Relaxed structures: RbGaBr3

In RbGaBr3, every Rb atom was replaced by Na, K or Cs. Each began in the structure of RbGaBr3, and the atoms and the lattice relaxed within its symmetry.

NaGaBr3 (C2/m), relaxed in PBEsol:
{"group": "C2/m", "cell": {"a": 13.524, "b": 7.489, "c": 7.228, "beta": 110.84}, "sites": [["Br", "4i", 0.2458, 0, 0.5853], ["Br", "8j", 0.0976, 0.2482, 0.8592], ["Ga", "4i", 0.0819, 0, 0.6397], ["Na", "4i", 0.2356, 0, 0.1744]]}

KGaBr3 (C2/m), unstable to distortion according to a learned potential, relaxed in PBEsol:
{"group": "C2/m", "cell": {"a": 12.377, "b": 7.402, "c": 8.153, "beta": 112.85}, "sites": [["Br", "4i", 0.2281, 0, 0.3575], ["Br", "8j", 0.0741, 0.2499, 0.8268], ["Ga", "4i", 0.0799, 0.5, 0.6436], ["K", "4i", 0.2001, 0.5, 0.2006]]}

CsGaBr3 (C2/m), relaxed in PBEsol:
{"group": "C2/m", "cell": {"a": 13.064, "b": 7.544, "c": 8.608, "beta": 115.43}, "sites": [["Br", "4i", 0.238, 0, 0.3215], ["Br", "8j", 0.0573, 0.2522, 0.8109], ["Cs", "4i", 0.2079, 0.5, 0.217], ["Ga", "4i", 0.0709, 0.5, 0.6468]]}

KGaBr3 (C2/m), held on the lattice of RbGaBr3, relaxed in r2SCAN:
{"group": "C2/m", "cell": {"a": 12.837, "b": 7.519, "c": 8.461, "beta": 114.75}, "sites": [["Br", "4i", 0.2352, 0.5, 0.3566], ["Br", "8j", 0.0753, 0.2463, 0.8218], ["Ga", "4i", 0.0784, 0, 0.6429], ["K", "4i", 0.2027, 0, 0.2022]]}

KGaBr3 (C2/m), held on the lattice of RbGaBr3, relaxed in PBEsol:
{"group": "C2/m", "cell": {"a": 12.675, "b": 7.433, "c": 8.381, "beta": 114.2}, "sites": [["Br", "4i", 0.2332, 0, 0.3584], ["Br", "8j", 0.0756, 0.2518, 0.8239], ["Ga", "4i", 0.079, 0.5, 0.643], ["K", "4i", 0.2021, 0.5, 0.2008]]}
